Relaxed point defects in LaPZn2N4 (P3121)

Each is one defect in a periodic cell, named by the atoms that it adds and removes. Nearby atoms may have rearranged, and its site needn't be the most stable one. Unless it was free, the lattice is the bulk crystal's, which may come from another functional.

Zn in place of one N atom (La12N47P12Zn25, charge +3), loosely relaxed in r2SCAN:
96
Lattice="10.2719 0 0 5.136 8.8957 0 0 0 12.6761" pbc="T T T"
La 9.257 6.783 0.004
Zn 2.724 0.328 0.147
N 6.623 6.499 0.726
N 3.918 2.109 0.757
N 9.168 2.155 0.757
N 11.732 6.573 0.76
Zn 4.391 4.117 1.089
Zn 12.081 8.548 1.086
Zn 9.473 4.047 1.228
Zn 6.481 8.132 1.746
N 8.843 8.606 1.901
N 6.269 4.142 2.047
N 11.412 4.173 2.037
N 14.022 8.612 1.99
N 0.929 1.068 2.145
N 6.044 1.063 2.148
P 4.415 1.214 2.098
P 9.537 1.236 2.083
P 6.974 5.619 2.091
P 12.102 5.681 2.106
N 3.473 5.492 2.188
N 8.606 5.467 2.223
Zn 1.927 2.673 3.073
Zn 7.06 2.679 3.119
Zn 4.397 7.104 3.129
Zn 9.599 7.139 3.089
N 6.383 6.574 3.332
N 3.816 1.987 3.414
N 8.95 2.029 3.4
N 11.504 6.494 3.412
La 4.708 4.422 4.228
La 12.425 8.889 4.227
La 9.884 4.454 4.268
La 2.211 0.082 4.388
N 6.391 2.406 4.997
N 11.52 2.415 4.993
N 14.097 6.849 5.023
N 8.931 6.907 4.99
Zn 4.545 1.744 5.343
Zn 9.631 1.746 5.311
Zn 7.055 6.215 5.296
Zn 12.21 6.196 5.325
N 3.502 3.368 6.229
N 8.642 3.376 6.239
N 11.202 7.821 6.239
P 1.855 3.201 6.318
P 6.997 3.211 6.309
P 4.424 7.661 6.338
P 9.56 7.656 6.329
N 6.078 7.833 6.276
N 3.752 0.277 6.44
N 8.874 0.27 6.398
N 6.305 4.721 6.365
N 11.454 4.712 6.412
Zn 6.965 0.329 7.32
Zn 4.389 4.785 7.304
Zn 9.545 4.767 7.333
Zn 1.837 0.319 7.401
N 1.478 2.275 7.637
N 6.616 2.302 7.633
N 9.17 6.732 7.64
N 4.054 6.741 7.654
La 4.093 1.894 8.392
La 9.175 1.887 8.402
La 6.646 6.277 8.395
La 11.769 6.34 8.404
N 5.008 4.334 9.212
N 10.139 4.32 9.23
N 12.703 8.772 9.225
N 7.632 8.809 9.337
Zn 6.542 3.047 9.532
Zn 11.655 3.034 9.492
Zn 14.23 7.501 9.531
Zn 9.099 7.449 9.56
N 5.656 1.371 10.424
P 1.403 0.022 10.534
P 6.589 0.005 10.549
N 10.787 1.379 10.521
P 9.141 4.434 10.528
P 4.019 4.485 10.518
N 8.178 5.777 10.462
N 13.346 5.834 10.45
N 8.193 3.091 10.632
N 3.006 3.172 10.607
N 5.625 7.573 10.677
N 10.74 7.573 10.655
Zn 9.092 1.388 11.53
Zn 4.109 1.771 11.454
Zn 6.496 5.834 11.503
Zn 11.672 5.907 11.479
N 7.568 0.128 11.874
N 4.988 4.536 11.857
N 10.117 4.584 11.872
La 11.666 2.841 12.629
La 14.281 6.987 12.64
La 6.718 2.569 12.673

Zn in place of one N atom (La12N47P12Zn25, charge -1), loosely relaxed in r2SCAN:
96
Lattice="10.2719 0 0 5.136 8.8957 0 0 0 12.6761" pbc="T T T"
La 11.702 2.521 0.012
La 9.25 6.983 0.042
La 6.522 2.564 0.053
N 4.009 2.174 0.823
N 6.602 6.592 0.81
N 11.728 6.597 0.794
N 9.071 2.197 0.852
Zn 9.507 4.115 1.138
Zn 4.349 4.161 1.101
Zn 12.074 8.553 1.119
Zn 6.999 8.53 1.193
N 11.443 4.165 2.012
N 13.99 8.63 1.996
P 4.398 1.248 2.143
P 9.521 1.24 2.117
N 6.285 4.189 2.052
P 6.976 5.69 2.136
P 12.121 5.682 2.102
N 8.873 8.631 2.091
N 0.902 1.077 2.164
N 6.044 1.077 2.216
N 3.486 5.527 2.194
N 8.62 5.509 2.226
Zn 4.509 7.149 3.035
Zn 1.913 2.68 3.105
Zn 7.075 2.701 3.099
Zn 9.622 7.142 3.135
N 3.794 2.059 3.444
N 6.379 6.497 3.447
N 11.506 6.452 3.428
N 8.943 2.01 3.457
La 9.885 4.441 4.217
La 4.716 4.465 4.203
La 12.436 8.874 4.199
La 2.191 0.025 4.369
N 6.376 2.449 4.978
N 11.499 2.4 5.025
N 8.949 6.812 5.009
N 14.092 6.861 4.957
Zn 4.535 1.745 5.307
Zn 9.621 1.743 5.341
Zn 7.057 6.204 5.348
Zn 12.227 6.168 5.326
N 3.503 3.343 6.225
N 8.594 3.422 6.222
N 11.248 7.766 6.201
N 3.838 0.234 6.345
P 1.866 3.184 6.33
P 6.943 3.241 6.294
P 9.602 7.618 6.301
P 14.674 7.647 6.281
N 6.045 7.85 6.278
N 8.826 0.258 6.369
N 6.263 4.736 6.41
N 11.478 4.695 6.418
Zn 6.899 0.32 7.281
Zn 4.382 4.731 7.35
Zn 9.62 4.79 7.302
N 6.547 2.31 7.61
N 4.005 6.722 7.599
N 9.241 6.682 7.609
N 1.497 2.305 7.68
Zn 1.209 0.327 7.805
La 3.976 1.718 8.357
La 8.924 2.096 8.377
La 6.649 6.3 8.459
La 11.919 6.351 8.491
N 4.919 4.306 9.243
Zn 14.434 8 9.156
N 7.88 8.585 9.226
N 12.552 8.751 9.189
N 10.074 4.263 9.26
Zn 11.672 3.131 9.509
Zn 9.267 7.264 9.507
Zn 6.364 3.003 9.6
Zn 10.431 0.87 10.242
N 5.528 1.315 10.425
N 8.202 5.78 10.507
N 13.291 5.766 10.524
P 3.964 4.436 10.577
P 9.106 4.419 10.603
P 7.033 8.662 10.611
P 11.639 8.881 10.558
N 2.978 3.086 10.688
N 8.034 3.162 10.697
N 5.857 7.468 10.7
N 10.777 7.483 10.685
Zn 3.966 1.468 11.583
Zn 6.562 5.762 11.627
Zn 11.652 5.815 11.595
Zn 8.887 1.506 11.66
N 7.416 0.167 11.909
N 4.979 4.544 11.884
N 10.121 4.509 11.903
N 7.846 8.892 11.992
La 14.345 7.109 12.49

Zn in place of one N atom (La12N47P12Zn25, charge -3), loosely relaxed in r2SCAN:
96
Lattice="10.2719 0 0 5.136 8.8957 0 0 0 12.6761" pbc="T T T"
La 6.527 2.552 0.021
La 9.243 6.946 0.034
N 4.027 2.14 0.806
N 6.592 6.574 0.821
N 11.729 6.589 0.795
N 9.021 2.197 0.881
Zn 4.339 4.14 1.086
Zn 9.522 4.1 1.126
Zn 12.077 8.531 1.133
Zn 7.009 8.525 1.178
N 11.43 4.164 2.002
N 13.979 8.624 2.01
P 4.4 1.238 2.138
P 9.515 1.234 2.124
N 6.281 4.178 2.058
P 6.973 5.678 2.141
P 12.118 5.671 2.097
N 8.868 8.624 2.112
N 0.892 1.061 2.163
N 6.045 1.062 2.228
N 3.481 5.503 2.204
N 8.618 5.494 2.232
Zn 1.917 2.672 3.047
Zn 4.501 7.138 3.027
Zn 7.079 2.694 3.087
Zn 9.621 7.135 3.137
N 3.797 2.066 3.432
N 11.508 6.451 3.425
N 8.943 2.001 3.47
N 6.375 6.485 3.453
La 9.892 4.442 4.214
La 4.726 4.468 4.207
La 12.445 8.882 4.219
La 2.187 0.039 4.368
N 11.499 2.427 4.985
N 6.381 2.451 4.973
N 8.95 6.832 5.012
N 14.095 6.862 4.971
Zn 4.539 1.762 5.311
Zn 12.228 6.191 5.335
Zn 9.628 1.753 5.355
Zn 7.058 6.219 5.367
N 3.5 3.373 6.205
N 8.592 3.449 6.205
N 11.246 7.794 6.202
N 3.829 0.263 6.332
P 1.861 3.204 6.301
P 6.943 3.245 6.295
P 9.599 7.651 6.303
P 14.682 7.656 6.297
N 6.049 7.867 6.268
N 8.824 0.263 6.355
N 6.256 4.737 6.4
N 11.466 4.715 6.39
Zn 6.925 0.331 7.31
Zn 9.616 4.844 7.291
Zn 4.376 4.754 7.355
N 1.48 2.326 7.627
N 6.535 2.313 7.598
N 4.018 6.749 7.624
N 9.222 6.735 7.608
Zn 1.178 0.343 7.858
La 3.915 1.741 8.388
La 8.97 2.152 8.38
La 6.655 6.301 8.497
La 11.941 6.347 8.542
N 4.934 4.313 9.236
N 10.086 4.409 9.227
Zn 14.541 8.108 9.218
N 12.584 8.744 9.211
N 7.792 8.595 9.276
Zn 11.599 3.094 9.539
Zn 9.236 7.318 9.516
Zn 6.372 2.993 9.57
Zn 10.559 1.138 10.284
N 5.522 1.3 10.405
N 8.223 5.795 10.537
N 8.053 3.167 10.649
P 3.984 4.412 10.579
P 9.125 4.438 10.574
N 13.311 5.747 10.566
P 11.634 8.87 10.551
N 3.019 3.072 10.652
N 5.847 7.265 10.661
N 10.779 7.471 10.67
P 6.887 8.591 10.676
Zn 3.947 1.407 11.57
Zn 6.579 5.686 11.634
Zn 11.665 5.782 11.608
Zn 8.904 1.39 11.714
N 7.367 0.163 11.926
N 5.004 4.482 11.887
N 10.123 4.505 11.896
N 7.858 8.793 11.99
La 4.118 7.129 12.433
La 11.662 2.453 12.569

Zn in place of one N atom (La12N47P12Zn25, charge +2, atomic moments summing to 0.7 μB), loosely relaxed in r2SCAN:
96
Lattice="10.2719 0 0 5.136 8.8957 0 0 0 12.6761" pbc="T T T"
La 11.733 2.66 0.044
La 6.752 2.62 0.07
La 9.373 6.818 0.157
N 9.21 2.14 0.77
N 3.988 2.195 0.84
N 6.641 6.587 0.762
N 11.794 6.587 0.781
Zn 4.418 4.144 1.13
Zn 12.107 8.58 1.102
Zn 9.528 4.054 1.209
Zn 6.951 8.428 1.389
N 6.311 4.185 2.045
N 11.464 4.17 2.026
N 14.023 8.619 2.011
P 4.422 1.237 2.134
P 9.565 1.221 2.105
P 6.994 5.683 2.122
P 12.146 5.683 2.125
N 8.894 8.61 2.053
N 0.948 1.068 2.183
N 6.065 1.08 2.177
N 3.511 5.517 2.213
N 8.636 5.485 2.239
Zn 1.941 2.689 3.127
Zn 7.065 2.692 3.137
Zn 4.495 7.143 3.109
Zn 9.642 7.158 3.188
N 8.962 2.033 3.409
N 6.404 6.541 3.398
N 11.519 6.472 3.431
N 3.817 2.017 3.454
La 4.709 4.441 4.234
La 12.441 8.882 4.221
La 2.188 0.028 4.314
La 9.889 4.441 4.266
N 6.379 2.407 5.006
N 11.507 2.408 5.019
N 8.93 6.858 5.041
N 14.081 6.867 4.993
Zn 9.625 1.737 5.32
Zn 7.045 6.2 5.314
Zn 12.211 6.19 5.343
Zn 4.517 1.74 5.355
N 3.485 3.36 6.247
N 8.616 3.382 6.243
N 11.184 7.815 6.246
P 6.969 3.212 6.318
P 12.114 3.202 6.338
P 14.671 7.65 6.322
N 6.049 7.815 6.263
N 3.731 0.27 6.442
N 8.856 0.266 6.405
N 6.283 4.718 6.39
N 11.432 4.711 6.424
P 9.542 7.653 6.353
Zn 1.801 0.338 7.308
Zn 6.932 0.324 7.322
Zn 4.358 4.765 7.321
Zn 9.509 4.776 7.34
N 6.591 2.3 7.641
N 4.008 6.716 7.619
N 1.463 2.285 7.659
N 9.163 6.744 7.68
La 4.057 1.872 8.437
La 9.124 1.902 8.389
La 6.615 6.266 8.4
La 11.713 6.335 8.418
N 4.97 4.31 9.224
N 10.115 4.335 9.247
N 7.494 8.745 9.232
N 12.667 8.771 9.223
Zn 11.626 3.045 9.53
Zn 14.125 7.442 9.481
Zn 6.518 3.049 9.551
Zn 9.069 7.443 9.617
P 6.304 8.868 10.347
N 5.661 1.384 10.434
N 10.631 1.36 10.378
N 13.3 5.796 10.446
P 3.994 4.472 10.538
N 8.183 5.802 10.512
P 6.578 0.009 10.562
P 9.141 4.451 10.57
N 5.492 7.491 10.551
N 2.998 3.135 10.653
N 8.161 3.128 10.661
N 10.745 7.565 10.673
Zn 9.046 1.428 11.529
Zn 6.516 5.839 11.547
Zn 11.674 5.851 11.511
Zn 4.229 1.853 11.606
Zn 2.834 0.026 11.795
N 7.566 0.133 11.881
N 10.145 4.543 11.898
N 4.98 4.557 11.87
La 14.306 7.021 12.666

Zn in place of one N atom (La12N47P12Zn25, charge -2, atomic moments summing to 0.6 μB), loosely relaxed in r2SCAN:
96
Lattice="10.2719 0 0 5.136 8.8957 0 0 0 12.6761" pbc="T T T"
La 6.52 2.555 0.036
La 9.24 6.958 0.038
N 4.014 2.149 0.811
N 6.591 6.577 0.815
N 11.728 6.591 0.794
N 9.045 2.194 0.865
Zn 4.342 4.143 1.096
Zn 9.512 4.105 1.133
Zn 12.076 8.539 1.128
Zn 7.002 8.522 1.183
N 11.436 4.163 2.004
N 13.983 8.625 2.004
P 4.397 1.238 2.14
P 9.518 1.234 2.118
N 6.28 4.18 2.055
P 6.972 5.681 2.138
P 12.12 5.675 2.099
N 8.868 8.624 2.103
N 0.897 1.067 2.159
N 6.042 1.067 2.22
N 3.484 5.514 2.198
N 8.617 5.498 2.23
Zn 4.504 7.143 3.037
Zn 1.915 2.673 3.071
Zn 7.075 2.697 3.094
Zn 9.621 7.137 3.138
N 3.796 2.061 3.437
N 11.508 6.45 3.427
N 6.376 6.488 3.449
N 8.943 2.005 3.46
La 9.888 4.443 4.217
La 4.722 4.465 4.208
La 12.442 8.879 4.213
La 2.19 0.033 4.369
N 11.5 2.417 5.003
N 6.379 2.45 4.977
N 8.951 6.824 5.013
N 14.095 6.861 4.972
Zn 9.626 1.75 5.344
Zn 4.538 1.757 5.31
Zn 12.228 6.182 5.333
Zn 7.058 6.211 5.356
N 3.502 3.362 6.216
N 8.593 3.441 6.212
N 11.249 7.784 6.203
N 3.835 0.253 6.337
P 1.864 3.198 6.314
P 6.942 3.246 6.295
P 9.602 7.639 6.304
P 14.682 7.655 6.295
N 6.051 7.861 6.27
N 8.827 0.264 6.36
N 6.258 4.738 6.406
N 11.472 4.708 6.406
Zn 6.92 0.325 7.3
Zn 9.618 4.828 7.294
Zn 4.377 4.749 7.355
N 6.543 2.312 7.604
N 4.019 6.746 7.623
N 9.232 6.716 7.61
N 1.491 2.317 7.652
Zn 1.193 0.335 7.833
La 3.946 1.728 8.373
La 8.945 2.13 8.366
La 6.656 6.301 8.477
La 11.943 6.36 8.523
N 4.921 4.304 9.24
N 10.076 4.345 9.241
Zn 14.522 8.075 9.208
N 12.586 8.754 9.206
N 7.83 8.589 9.252
Zn 11.638 3.132 9.511
Zn 9.251 7.296 9.515
Zn 6.365 2.997 9.585
Zn 10.533 1.071 10.256
N 5.53 1.303 10.42
N 8.211 5.789 10.526
P 3.969 4.413 10.577
P 9.113 4.43 10.587
N 13.295 5.744 10.552
P 6.943 8.616 10.641
P 11.644 8.872 10.556
N 2.994 3.065 10.666
N 8.04 3.166 10.67
N 5.837 7.345 10.667
N 10.784 7.474 10.675
Zn 3.949 1.421 11.572
Zn 6.559 5.72 11.625
Zn 11.654 5.792 11.601
Zn 8.887 1.46 11.675
N 7.401 0.16 11.918
N 4.985 4.502 11.885
N 10.12 4.503 11.898
N 7.846 8.822 11.988
La 14.362 7.108 12.465
La 11.682 2.485 12.629

Zn in place of one La atom (La11N48P12Zn25, charge -1), loosely relaxed in r2SCAN:
96
Lattice="10.2719 0 0 5.136 8.8957 0 0 0 12.6761" pbc="T T T"
La 1.539 2.543 0.002
La 4.069 7.006 0.008
La 9.187 7.012 0.038
N 4.065 2.164 0.732
N 9.328 2.097 0.819
N 6.614 6.605 0.787
N 11.747 6.578 0.78
Zn 4.402 4.116 1.103
Zn 9.577 4.101 1.121
Zn 12.092 8.54 1.104
Zn 7.024 8.539 1.307
N 6.341 4.131 1.935
N 8.97 8.637 1.924
N 11.468 4.14 2.045
N 13.987 8.605 2.044
P 4.446 1.253 2.07
P 6.983 5.648 2.086
P 12.123 5.668 2.114
N 6.099 1.086 2.156
P 9.555 1.194 2.178
N 3.498 5.512 2.178
N 8.633 5.511 2.185
N 0.919 0.938 2.463
Zn 1.997 2.617 3.143
Zn 7.05 2.695 3.102
Zn 4.512 7.132 3.107
Zn 9.48 7.256 3.207
N 8.91 2.02 3.447
N 3.902 2.114 3.356
N 6.327 6.347 3.404
N 11.495 6.467 3.419
La 4.771 4.425 4.21
La 9.885 4.499 4.197
La 12.379 8.882 4.214
Zn 1.228 0.355 4.428
N 6.353 2.437 5.014
N 11.482 2.406 5.026
N 14.056 6.899 4.993
N 9.035 6.779 5.08
Zn 4.365 1.649 5.238
Zn 7.09 6.4 5.224
Zn 12.203 6.185 5.32
Zn 9.518 1.836 5.365
N 6.051 8.008 6.018
N 3.489 3.363 6.24
N 8.613 3.413 6.247
P 1.849 3.196 6.345
P 6.965 3.249 6.319
P 14.683 7.721 6.268
N 11.242 7.792 6.279
N 8.832 0.305 6.412
N 11.451 4.705 6.424
N 6.317 4.776 6.39
P 9.587 7.635 6.364
N 3.832 0.251 6.516
Zn 1.911 0.318 7.259
Zn 6.944 0.354 7.329
Zn 4.431 4.789 7.295
Zn 9.544 4.774 7.321
N 4.187 6.797 7.614
N 1.48 2.272 7.656
N 6.61 2.324 7.65
N 9.211 6.72 7.699
La 4.07 1.881 8.406
La 9.202 1.878 8.449
La 6.682 6.316 8.424
La 11.759 6.332 8.431
N 5.001 4.334 9.222
N 10.136 4.303 9.241
N 7.555 8.747 9.24
N 12.708 8.764 9.23
Zn 14.246 7.482 9.534
Zn 6.522 3.034 9.56
Zn 11.656 3.009 9.56
Zn 9.092 7.479 9.584
N 13.319 5.801 10.447
N 5.62 1.335 10.454
N 10.747 1.336 10.468
P 4.016 4.459 10.544
N 8.182 5.77 10.471
N 3.047 3.116 10.634
P 9.156 4.431 10.566
N 5.612 7.548 10.644
N 10.759 7.55 10.647
P 6.578 8.889 10.571
P 11.727 8.89 10.554
N 8.191 3.086 10.653
Zn 3.949 1.394 11.525
Zn 9.108 1.401 11.583
Zn 6.52 5.879 11.555
Zn 11.653 5.864 11.551
N 2.403 0.135 11.912
N 7.573 0.121 11.879
N 4.998 4.584 11.864
N 10.146 4.551 11.882
La 6.624 2.552 12.66

Zn in place of one P atom (La12N48P11Zn25, charge -3), loosely relaxed in r2SCAN:
96
Lattice="10.2719 0 0 5.136 8.8957 0 0 0 12.6761" pbc="T T T"
La 6.58 2.596 0.01
N 4.114 2.18 0.829
N 9.129 2.18 0.841
N 6.588 6.595 0.807
N 11.756 6.617 0.794
Zn 4.365 4.137 1.131
Zn 9.566 4.147 1.086
Zn 12.121 8.573 1.112
Zn 6.987 8.578 1.177
N 11.446 4.191 2.021
N 14.012 8.638 2.032
P 9.544 1.252 2.136
N 6.309 4.185 2.058
P 6.993 5.689 2.124
P 12.13 5.695 2.106
N 0.913 1.074 2.232
N 6.091 1.07 2.235
P 4.446 1.266 2.151
N 3.498 5.521 2.221
N 8.635 5.521 2.208
N 8.897 8.655 2.15
Zn 1.946 2.705 3.07
Zn 7.084 2.705 3.119
Zn 4.519 7.146 3.066
Zn 9.659 7.134 3.111
N 3.833 2.095 3.444
N 6.394 6.482 3.449
N 11.53 6.484 3.431
N 8.951 2.025 3.47
La 2.201 0.002 4.222
La 7.325 0.003 4.224
La 9.887 4.432 4.208
La 4.751 4.462 4.237
N 6.393 2.413 5.018
N 11.529 2.414 4.998
N 8.968 6.802 5.003
N 14.088 6.872 4.977
Zn 4.523 1.759 5.333
Zn 12.222 6.19 5.329
Zn 9.655 1.75 5.38
Zn 7.081 6.188 5.377
N 3.499 3.372 6.24
N 8.634 3.374 6.227
N 6.05 7.82 6.219
N 11.226 7.823 6.217
N 3.758 0.24 6.3
P 1.857 3.206 6.322
P 6.995 3.2 6.344
P 9.581 7.628 6.296
P 14.681 7.643 6.313
N 8.875 0.257 6.42
N 6.308 4.703 6.432
N 11.443 4.711 6.394
Zn 1.85 0.315 7.281
Zn 6.986 0.318 7.34
Zn 9.502 4.755 7.319
Zn 4.428 4.745 7.366
N 1.456 2.299 7.637
N 4 6.713 7.606
N 9.247 6.713 7.617
N 6.624 2.275 7.653
La 11.725 6.295 8.44
La 4.002 1.788 8.477
La 6.602 6.456 8.547
La 9.228 1.84 8.556
N 7.773 8.783 9.013
N 10.079 4.363 9.228
N 12.683 8.743 9.24
N 4.952 4.299 9.253
Zn 6.477 3.044 9.534
Zn 14.15 7.394 9.528
Zn 9.129 7.514 9.531
Zn 11.624 3.064 9.575
N 5.625 1.348 10.473
N 10.583 1.624 10.527
N 13.217 5.701 10.458
N 8.17 5.848 10.482
P 6.573 -0.001 10.564
N 3.03 3.049 10.646
P 3.967 4.403 10.565
P 9.106 4.49 10.564
N 5.447 7.273 10.598
N 10.76 7.547 10.65
Zn 6.564 8.894 10.571
N 8.081 3.194 10.665
Zn 6.482 5.828 11.545
Zn 3.989 1.385 11.589
Zn 9.011 1.498 11.596
Zn 11.611 5.849 11.591
N 7.547 0.147 11.889
N 4.942 4.53 11.9
N 10.093 4.588 11.877
N 2.64 0.116 12.125
La 1.465 2.431 12.577
La 4.091 7.048 12.567
La 9.126 7.105 12.643

Zn in place of one P atom (La12N48P11Zn25, charge -2, atomic moments summing to 0.8 μB), loosely relaxed in r2SCAN:
96
Lattice="10.2719 0 0 5.136 8.8957 0 0 0 12.6761" pbc="T T T"
La 6.59 2.594 0.012
N 4.08 2.166 0.814
N 9.135 2.179 0.83
N 6.591 6.593 0.805
N 11.751 6.615 0.795
Zn 4.366 4.129 1.13
Zn 9.557 4.14 1.096
Zn 12.119 8.572 1.114
Zn 6.977 8.559 1.158
N 11.443 4.187 2.022
N 14.013 8.635 2.029
P 9.545 1.249 2.126
P 4.435 1.254 2.139
N 6.304 4.182 2.054
P 6.988 5.687 2.126
P 12.126 5.692 2.108
N 8.887 8.641 2.108
N 0.917 1.069 2.208
N 6.079 1.067 2.224
N 3.494 5.516 2.22
N 8.631 5.516 2.21
Zn 1.938 2.699 3.074
Zn 7.079 2.701 3.117
Zn 4.511 7.144 3.075
Zn 9.649 7.136 3.113
N 3.823 2.071 3.438
N 6.388 6.482 3.448
N 11.524 6.482 3.432
N 8.953 2.024 3.462
La 2.192 -0.001 4.224
La 7.327 0 4.226
La 9.885 4.436 4.215
La 4.748 4.458 4.231
N 6.389 2.416 5.018
N 11.525 2.411 4.999
N 8.959 6.822 5.004
N 14.09 6.871 4.99
Zn 4.516 1.756 5.329
Zn 12.217 6.192 5.331
Zn 9.649 1.749 5.375
Zn 7.076 6.193 5.373
N 3.497 3.376 6.238
N 8.633 3.375 6.231
N 6.057 7.823 6.242
N 11.217 7.824 6.225
N 3.751 0.25 6.33
P 1.854 3.205 6.321
P 6.993 3.202 6.343
P 9.573 7.636 6.305
P 14.685 7.646 6.325
N 8.878 0.26 6.426
N 6.307 4.707 6.432
N 11.441 4.711 6.396
Zn 1.85 0.327 7.3
Zn 6.984 0.318 7.338
Zn 9.507 4.761 7.32
Zn 4.421 4.752 7.358
N 1.458 2.297 7.639
N 4.01 6.716 7.622
N 9.223 6.72 7.625
N 6.621 2.277 7.654
La 4.036 1.835 8.45
La 11.734 6.291 8.438
La 9.216 1.865 8.537
La 6.606 6.405 8.535
N 7.793 8.784 9.054
N 10.085 4.368 9.23
N 12.685 8.745 9.239
N 4.96 4.307 9.252
Zn 6.486 3.046 9.538
Zn 14.16 7.414 9.539
Zn 9.142 7.493 9.54
Zn 11.626 3.068 9.559
N 5.63 1.349 10.465
N 10.595 1.618 10.522
N 13.231 5.713 10.46
N 8.173 5.845 10.492
Zn 1.405 0.008 10.554
N 3.032 3.055 10.635
P 3.974 4.41 10.566
P 9.11 4.486 10.563
N 5.463 7.289 10.618
P 11.713 8.895 10.564
N 8.089 3.188 10.666
N 10.766 7.546 10.657
Zn 3.998 1.408 11.571
Zn 9.016 1.484 11.59
Zn 6.486 5.824 11.559
Zn 11.623 5.848 11.586
N 7.549 0.146 11.891
N 4.947 4.525 11.9
N 10.097 4.587 11.879
N 2.643 0.129 12.085
La 1.456 2.494 12.589
La 4.078 7.027 12.592
La 9.171 7.046 12.667

P in place of one La atom (La11N48P13Zn24, charge +2), loosely relaxed in r2SCAN:
96
Lattice="10.2719 0 0 5.136 8.8957 0 0 0 12.6761" pbc="T T T"
La 9.191 6.992 0.024
N 4.045 2.16 0.739
N 6.588 6.6 0.801
N 11.749 6.563 0.782
N 9.548 2.008 0.874
Zn 4.403 4.121 1.086
Zn 9.604 4.073 1.104
Zn 12.083 8.527 1.078
Zn 7.045 8.467 1.407
N 6.328 4.103 1.906
N 8.959 8.63 1.92
N 6.086 1.064 2.142
P 4.436 1.24 2.063
N 11.453 4.129 2.068
P 6.968 5.613 2.072
P 12.127 5.666 2.116
N 13.976 8.583 2.079
P 9.487 1.157 2.244
N 3.492 5.486 2.194
N 8.623 5.482 2.161
N 0.898 0.741 2.91
Zn 2.135 2.76 3.048
Zn 6.991 2.679 3.087
Zn 4.509 7.093 3.086
Zn 9.449 7.264 3.204
N 3.909 2.096 3.37
N 8.869 2.055 3.441
N 6.312 6.295 3.396
N 11.48 6.458 3.421
La 4.786 4.424 4.203
La 9.825 4.53 4.15
La 12.265 8.83 4.181
P 1.11 0.713 4.527
N 11.562 2.249 5.009
N 6.344 2.445 5.019
N 14.039 6.91 4.972
N 9.033 6.78 5.082
Zn 7.125 6.376 5.152
Zn 4.391 1.638 5.251
Zn 12.187 6.147 5.312
Zn 9.232 1.866 5.354
N 6.061 8.428 5.62
N 3.489 3.366 6.242
N 8.587 3.47 6.225
P 14.596 7.777 6.203
P 6.94 3.281 6.319
N 11.405 4.621 6.33
N 11.246 7.76 6.291
N 8.766 0.328 6.403
P 1.886 3.189 6.426
N 6.309 4.821 6.371
P 9.589 7.628 6.373
N 3.868 0.255 6.545
Zn 1.982 0.309 7.3
Zn 6.892 0.366 7.347
Zn 4.475 4.834 7.293
Zn 9.545 4.764 7.329
N 4.424 6.915 7.56
N 1.467 2.24 7.66
N 6.606 2.354 7.653
N 9.222 6.71 7.707
La 4.114 1.904 8.446
La 9.188 1.868 8.491
La 6.746 6.243 8.52
La 11.723 6.336 8.465
N 5.016 4.347 9.206
N 10.138 4.298 9.239
N 7.547 8.717 9.236
N 12.711 8.75 9.22
Zn 11.657 3.003 9.546
Zn 14.271 7.496 9.522
Zn 6.541 3.045 9.579
Zn 9.108 7.499 9.597
N 13.322 5.8 10.412
N 5.629 1.329 10.458
N 10.745 1.328 10.454
P 4.02 4.462 10.521
N 8.203 5.765 10.515
N 3.065 3.106 10.587
P 9.173 4.42 10.58
N 10.773 7.544 10.646
P 6.566 8.876 10.576
P 11.742 8.885 10.556
N 8.201 3.08 10.679
N 5.612 7.533 10.658
Zn 3.961 1.354 11.53
Zn 11.67 5.862 11.547
Zn 9.132 1.386 11.606
Zn 6.522 5.867 11.582
N 4.992 4.575 11.849
N 2.386 0.144 11.924
N 7.589 0.127 11.882
N 10.179 4.526 11.882
La 6.587 2.543 12.64
La 1.593 2.592 12.572
La 4.068 7.001 12.656
